Relaxed crystal structures

Na2OsF6 (P-31m), relaxed in r2SCAN+rVV10:
{"group": "P-31m", "cell": {"a": 5.407, "c": 4.618}, "sites": [["Na", "2c", "1/3", "2/3", 0], ["Os", "1b", 0, 0, 0.5], ["F", "6k", 0.2983, 0, 0.262]]}

Os2SbO6 (P-31m), relaxed in r2SCAN+rVV10:
{"group": "P-31m", "cell": {"a": 4.925, "c": 4.659}, "sites": [["Os", "2c", "1/3", "2/3", 0], ["Sb", "1b", 0, 0, 0.5], ["O", "6k", 0.3352, 0, 0.2558]]}

Ni6SbN2 (P-31m), relaxed in r2SCAN+rVV10:
{"group": "P-31m", "cell": {"a": 4.546, "c": 6.277}, "sites": [["N", "2c", "1/3", "2/3", 0], ["Sb", "1b", 0, 0, 0.5], ["Ni", "6k", 0.329, 0, 0.1744]]}

Ni2SbF6 (P-31m), relaxed in r2SCAN+rVV10:
{"group": "P-31m", "cell": {"a": 5.128, "c": 5.247}, "sites": [["Ni", "2c", "1/3", "2/3", 0], ["Sb", "1b", 0, 0, 0.5], ["F", "6k", 0.3433, 0, 0.2152]]}
